Relaxed structures: Ia-3 Y2O3(110) on Pnna GeAsSe(001)

2 cells of Y2O3(110) on 3 of GeAsSe(001), with [001] along [010]; the film is strained by +2.0% and −3.7% in the plane and +1.1% along its normal. The learned potential PET-MAD placed the film on the substrate, for up to three pairs of terminations. DFT then relaxed up to 6 Å on each side of the interface, with the rest of the substrate held and the rest of the film rigid, and the same atoms of each slab alone.

The strained slab of Ia-3 Y2O3(110) alone (120 O and 80 Y atoms), relaxed in r2SCAN+rVV10:
200
Lattice="0 10.1889 0 -15.2734 0 0 0 0 30.72" pbc="T T F"
O -1.314 0.439 6.664
O -4.898 0.591 6.717
O -8.951 5.533 6.664
O -12.535 5.684 6.717
Y -14.186 4.262 6.849
Y -6.55 9.357 6.848
O -5.148 4.894 6.931
O -12.785 9.988 6.931
O -1.026 3.53 6.977
Y -10.7 4.271 7.012
O -8.663 8.625 6.976
Y -3.063 9.366 7.012
Y -3.08 4.353 7.079
Y -10.717 9.448 7.078
O -9.001 2.813 7.2
Y -7.246 4.281 7.203
O -1.365 7.908 7.2
Y -14.883 9.376 7.203
O -12.6 2.949 7.267
O -4.964 8.044 7.267
Y -1.398 1.772 8.414
Y -9.035 6.866 8.413
O -6.938 0.131 8.694
O -10.527 0.646 8.678
Y -12.682 1.341 8.743
O -3.359 2.973 8.679
O -14.575 5.226 8.694
O -2.891 5.741 8.678
Y -5.045 6.435 8.742
O -10.995 8.067 8.678
Y -4.995 1.423 8.77
Y -12.631 6.517 8.77
O -3.023 0.161 8.936
O -14.805 0.622 8.911
O -6.633 2.926 8.92
O -10.66 5.256 8.936
O -7.168 5.716 8.91
O -14.27 8.021 8.919
Y -8.567 1.729 9.035
Y -0.93 6.823 9.034
O -12.738 2.912 10.377
O -5.101 8.006 10.377
O -1.038 2.783 10.454
Y -2.84 4.253 10.491
O -8.675 7.877 10.454
Y -10.476 9.347 10.491
O -8.976 3.293 10.62
O -1.339 8.387 10.62
Y -14.542 4.248 10.712
Y -6.927 4.253 10.703
Y -14.564 9.347 10.703
Y -6.905 9.342 10.712
O -12.511 0.099 10.764
O -4.875 5.193 10.764
O -5.138 0.63 10.906
Y -10.985 4.249 10.918
O -12.774 5.725 10.906
Y -3.348 9.343 10.918
O -8.744 0.469 11.003
O -1.107 5.564 11.003
Y -12.891 1.7 12.339
Y -5.255 6.794 12.339
O -6.694 2.765 12.441
O -3.177 3.273 12.441
O -14.331 7.86 12.441
O -10.813 8.367 12.441
O -14.865 0.472 12.503
O -7.228 5.567 12.503
Y -8.829 2.034 12.58
Y -1.19 2.027 12.583
Y -8.827 7.122 12.583
Y -1.192 7.129 12.58
O -2.791 0.47 12.664
O -10.96 2.768 12.722
O -14.478 3.279 12.723
O -10.428 5.565 12.664
O -3.323 7.862 12.722
O -6.842 8.373 12.723
Y -4.762 1.695 12.825
Y -12.399 6.789 12.825
O -8.91 0.47 14.165
O -12.499 0.612 14.248
Y -6.676 4.238 14.238
O -1.274 5.564 14.165
O -4.863 5.707 14.248
Y -14.313 9.332 14.238
O -5.143 0.105 14.401
O -12.779 5.199 14.401
O -8.689 3.287 14.55
Y -10.736 4.242 14.474
Y -3.098 4.244 14.474
O -1.052 8.381 14.55
Y -10.735 9.338 14.474
Y -3.099 9.336 14.474
O -1.334 2.78 14.699
Y -14.794 4.249 14.711
O -8.97 7.874 14.699
Y -7.157 9.343 14.711
O -4.919 2.922 14.782
O -12.556 8.017 14.782
Y -9.07 1.696 16.123
Y -1.433 6.791 16.123
O -14.629 0.115 16.226
O -2.874 0.623 16.226
O -6.992 5.209 16.226
O -10.511 5.717 16.226
O -11.043 2.918 16.285
O -3.407 8.013 16.285
Y -12.643 1.364 16.366
Y -5.004 1.359 16.368
O -14.242 2.92 16.448
Y -12.641 6.454 16.368
Y -5.006 6.458 16.366
O -6.605 8.014 16.448
O -10.656 0.117 16.508
O -7.137 0.629 16.506
O -3.02 5.211 16.508
O -14.774 5.724 16.506
Y -0.943 1.695 16.61
Y -8.58 6.79 16.61
O -5.09 2.925 17.95
O -12.727 8.019 17.95
O -8.683 2.78 18.036
Y -10.497 4.243 18.022
O -1.046 7.874 18.036
Y -2.861 9.338 18.022
O -1.325 3.289 18.182
O -8.962 8.384 18.182
O -4.869 0.105 18.338
Y -14.553 4.246 18.259
Y -6.918 4.243 18.259
O -12.506 5.2 18.338
Y -14.555 9.337 18.259
Y -6.917 9.341 18.259
O -12.789 0.612 18.482
Y -3.339 4.242 18.495
O -5.152 5.706 18.482
Y -10.976 9.337 18.495
O -1.108 0.467 18.566
O -8.744 5.562 18.566
Y -5.252 1.712 19.915
Y -12.889 6.806 19.915
O -14.328 2.745 19.995
O -10.816 3.266 20.011
O -6.691 7.84 19.995
O -3.179 8.361 20.011
O -7.229 0.468 20.076
Y -8.816 2.027 20.132
Y -1.21 2.03 20.146
O -14.866 5.563 20.076
Y -8.847 7.125 20.146
Y -1.18 7.122 20.132
O -10.424 0.478 20.214
O -2.787 5.573 20.214
O -3.324 2.776 20.283
O -6.836 3.31 20.313
O -10.96 7.87 20.283
O -14.473 8.404 20.313
Y -12.382 1.694 20.354
Y -4.745 6.788 20.354
O -1.331 0.462 21.761
O -4.868 0.575 21.789
Y -14.331 4.204 21.811
O -8.967 5.556 21.761
O -12.505 5.67 21.789
Y -6.695 9.299 21.811
O -12.763 0.12 21.989
O -5.126 5.215 21.989
O -1.054 3.274 22.096
Y -10.736 4.204 22.096
Y -3.058 4.25 22.112
O -8.691 8.368 22.096
Y -10.695 9.345 22.112
Y -3.099 9.298 22.096
O -8.939 2.738 22.253
O -1.302 7.832 22.253
O -12.57 2.898 22.37
Y -7.149 4.261 22.367
O -4.934 7.993 22.37
Y -14.786 9.355 22.367
Y -1.531 1.629 23.627
Y -9.168 6.723 23.627
O -3.429 2.817 23.664
O -11.066 7.912 23.664
O -6.977 0.09 23.761
O -10.521 0.759 23.805
Y -12.646 1.328 23.776
Y -4.981 1.341 23.823
O -14.614 5.184 23.761
O -2.884 5.853 23.805
Y -12.618 6.436 23.823
Y -5.009 6.422 23.776
O -14.748 0.891 23.964
Y -8.457 1.566 23.997
O -6.671 2.846 23.952
O -7.112 5.985 23.964
Y -0.821 6.661 23.997
O -14.308 7.94 23.952
O -3.093 0.083 24.056
O -10.729 5.178 24.056
